Relaxed structures: Pbam Y4C5(110) on Fm-3m Cu(111)

2 cells of Y4C5(110) on 18 of Cu(111), with [001] along [10-1]; the film is strained by +3.4% and −3.8% in the plane and +0.9% along its normal. The learned potential PET-MAD placed the film on the substrate, for up to three pairs of terminations. DFT then relaxed up to 6 Å on each side of the interface, with the rest of the substrate held and the rest of the film rigid, and the same atoms of each slab alone.

The interface (40 C, 108 Cu and 32 Y atoms), relaxed in r2SCAN+rVV10:
180
Lattice="7.5718 0 0 0 13.1148 0 0 0 35.84" pbc="T T F"
Cu 1.262 0.724 6.755
Cu 3.786 0.724 6.755
Cu 6.31 0.724 6.755
Cu 0.001 2.909 6.755
Cu 2.524 2.909 6.755
Cu 5.048 2.909 6.755
Cu 1.262 5.095 6.755
Cu 3.786 5.095 6.755
Cu 6.31 5.095 6.755
Cu 0.001 7.281 6.755
Cu 2.524 7.281 6.755
Cu 5.048 7.281 6.755
Cu 1.262 9.467 6.755
Cu 3.786 9.467 6.755
Cu 6.31 9.467 6.755
Cu 0.001 11.653 6.755
Cu 2.524 11.653 6.755
Cu 5.048 11.653 6.755
Cu 0 1.452 8.783
Cu 2.524 1.452 8.783
Cu 5.048 1.452 8.783
Cu 1.262 3.638 8.783
Cu 3.786 3.638 8.783
Cu 6.31 3.638 8.783
Cu 0 5.823 8.783
Cu 2.524 5.823 8.783
Cu 5.048 5.823 8.783
Cu 1.262 8.009 8.783
Cu 3.786 8.009 8.783
Cu 6.31 8.009 8.783
Cu 0 10.195 8.783
Cu 2.524 10.195 8.783
Cu 5.048 10.195 8.783
Cu 1.262 12.381 8.783
Cu 3.786 12.381 8.783
Cu 6.31 12.381 8.783
Cu 0.005 0.002 10.816
Cu 2.529 0.002 10.816
Cu 5.053 0.002 10.816
Cu 1.267 2.188 10.816
Cu 3.791 2.188 10.816
Cu 6.315 2.188 10.816
Cu 0.005 4.374 10.816
Cu 2.529 4.374 10.816
Cu 5.053 4.374 10.816
Cu 1.267 6.559 10.816
Cu 3.791 6.559 10.816
Cu 6.315 6.559 10.816
Cu 0.005 8.745 10.816
Cu 2.529 8.745 10.816
Cu 5.053 8.745 10.816
Cu 1.267 10.931 10.816
Cu 3.791 10.931 10.816
Cu 6.315 10.931 10.816
Cu 1.266 0.745 12.839
Cu 6.315 0.745 12.84
Cu 0.005 7.264 12.849
Cu 2.52 7.254 12.838
Cu 5.061 7.254 12.838
Cu 3.79 9.465 12.848
Cu 0.004 11.634 12.812
Cu 2.537 11.646 12.822
Cu 5.043 11.646 12.822
Cu 3.79 0.747 12.86
Cu 0.005 2.939 12.896
Cu 2.53 2.932 12.892
Cu 5.051 2.932 12.892
Cu 1.27 5.09 12.904
Cu 3.79 5.094 12.915
Cu 6.311 5.09 12.904
Cu 1.268 9.469 12.864
Cu 6.313 9.469 12.864
Cu 3.79 7.956 14.789
Cu 1.28 12.327 14.774
Cu 6.3 12.327 14.774
Cu 3.79 12.351 14.849
Cu 2.503 1.434 14.919
Cu 5.077 1.434 14.919
Cu 0.004 1.466 14.895
Cu 1.26 7.968 14.853
Cu 6.321 7.968 14.852
Cu 0.004 10.176 14.941
Cu 2.548 10.216 14.918
Cu 5.032 10.217 14.918
Cu 1.285 3.615 15.031
Cu 3.79 3.616 15.009
Cu 6.295 3.615 15.031
Cu 0.004 5.806 14.966
Cu 2.52 5.792 14.994
Cu 5.06 5.792 14.995
Cu 0.004 12.914 16.67
Cu 2.571 8.704 16.761
Cu 5.009 8.704 16.759
Cu 2.493 12.904 16.833
Cu 5.086 12.904 16.834
Cu 3.79 1.967 16.927
Cu 0.004 8.648 16.93
Cu 0.004 4.427 17.019
Cu 3.79 6.63 17.013
Cu 1.261 1.952 17.096
Cu 6.318 1.952 17.095
Cu 1.289 6.584 17.089
Cu 6.291 6.584 17.088
Cu 1.267 10.817 17.053
Cu 6.312 10.816 17.054
Cu 2.543 4.409 17.16
Cu 5.037 4.409 17.161
Cu 3.789 10.775 17.575
C 0.001 2.275 18.733
C 3.788 3.69 18.662
C 3.787 2.377 18.834
C 0 3.601 18.774
Y 1.864 8.708 19.348
Y 5.709 8.708 19.348
Y 3.787 0.043 19.376
Y 0.001 13.074 19.354
C 3.787 10.743 19.679
Y 0.001 5.762 19.85
Y 3.786 5.808 19.865
C 0 10.767 19.902
Y 1.882 2.742 20.389
Y 5.691 2.742 20.389
C 3.787 9.696 20.487
C 0.001 9.661 20.587
C 1.899 0.429 21.041
C 5.675 0.429 21.041
C 1.893 6.963 21.054
C 5.679 6.963 21.054
C 0 4.136 21.598
C 3.786 4.137 21.579
Y 1.907 11.206 21.635
Y 5.667 11.206 21.635
Y 3.786 8.094 22.238
Y 0 8.05 22.268
C 0 3.253 22.581
C 3.786 3.268 22.574
Y 0.001 0.728 22.67
Y 3.787 0.743 22.683
Y 1.896 5.238 22.854
Y 5.676 5.238 22.854
C 0.001 11.553 23.212
C 3.787 11.56 23.213
C 0.001 10.307 23.66
C 3.786 10.322 23.693
C 0 6.561 24.233
C 3.786 6.561 24.233
C 3.785 5.313 24.688
C 7.571 5.313 24.688
Y 1.894 11.579 25.046
Y 5.68 11.579 25.046
Y 3.785 3.017 25.199
Y 7.571 3.017 25.199
C 0 0.499 25.384
C 3.786 0.499 25.384
Y 0 8.771 25.648
Y 3.786 8.771 25.648
Y 1.891 5.677 26.298
Y 5.677 5.677 26.298
C 0.001 12.651 26.294
C 3.787 12.651 26.294
C 1.89 3.323 26.939
C 5.676 3.323 26.939
C 1.893 9.889 26.909
C 5.679 9.889 26.909
Y 1.895 0.962 27.447
Y 5.681 0.962 27.447
C 0.005 7.196 27.372
C 3.791 7.196 27.372
Y 0.002 11.043 28.003
Y 3.788 11.043 28.003
C 3.778 6.06 28.071
C 7.564 6.06 28.071
Y 3.78 3.738 28.461
Y 7.566 3.738 28.461
Y 1.896 8.122 28.506
Y 5.682 8.122 28.506
C 0 0.127 29.051
C 3.786 0.127 29.051
C 0.006 1.386 29.146
C 3.792 1.386 29.146

The strained slab of Pbam Y4C5(110) alone (40 C and 32 Y atoms), relaxed in r2SCAN+rVV10:
72
Lattice="7.5718 0 0 0 13.1148 0 0 0 24" pbc="T T F"
C 3.784 2.257 6.772
C 7.57 2.257 6.772
C 3.783 3.514 6.858
C 7.569 3.514 6.858
Y 1.89 8.649 7.498
Y 5.676 8.649 7.498
Y 3.783 13.061 7.507
Y 7.569 13.061 7.507
C 3.783 10.754 7.902
C 7.569 10.754 7.902
Y 3.783 5.694 7.973
Y 7.569 5.694 7.973
Y 1.89 2.697 8.513
Y 5.676 2.697 8.513
C 3.784 9.608 8.566
C 7.57 9.608 8.566
C 1.89 0.39 9.027
C 5.676 0.39 9.027
C 1.89 6.908 9.016
C 5.676 6.908 9.016
C 3.783 4.107 9.664
C 7.569 4.107 9.664
Y 1.89 11.116 9.663
Y 5.676 11.116 9.663
Y 3.783 7.997 10.299
Y 7.569 7.997 10.299
C 3.782 3.181 10.621
C 7.568 3.181 10.621
Y 3.783 0.67 10.763
Y 7.569 0.67 10.763
Y 1.889 5.158 10.914
Y 5.675 5.158 10.914
C 3.783 11.497 11.277
C 7.569 11.497 11.277
C 3.783 10.232 11.661
C 7.569 10.232 11.661
C 3.782 6.503 12.28
C 7.568 6.503 12.28
C 3.781 5.255 12.735
C 7.567 5.255 12.735
Y 1.89 11.521 13.094
Y 5.676 11.521 13.094
Y 3.781 2.959 13.246
Y 7.567 2.959 13.246
C 3.782 0.441 13.432
C 7.568 0.441 13.432
Y 3.782 8.713 13.696
Y 7.568 8.713 13.696
Y 1.888 5.619 14.345
Y 5.673 5.619 14.345
C 3.783 12.593 14.342
C 7.569 12.593 14.342
C 1.887 3.265 14.987
C 5.673 3.265 14.987
C 1.889 9.831 14.957
C 5.675 9.831 14.957
C 0.001 7.138 15.42
C 3.787 7.138 15.42
Y 1.891 0.904 15.494
Y 5.677 0.904 15.494
C 3.774 6.002 16.118
C 7.56 6.002 16.118
Y 3.784 10.985 16.05
Y 7.57 10.985 16.05
Y 3.776 3.68 16.508
Y 7.562 3.68 16.508
Y 1.892 8.064 16.553
Y 5.678 8.064 16.553
C 3.782 0.069 17.098
C 7.568 0.069 17.098
C 0.002 1.328 17.194
C 3.788 1.328 17.194
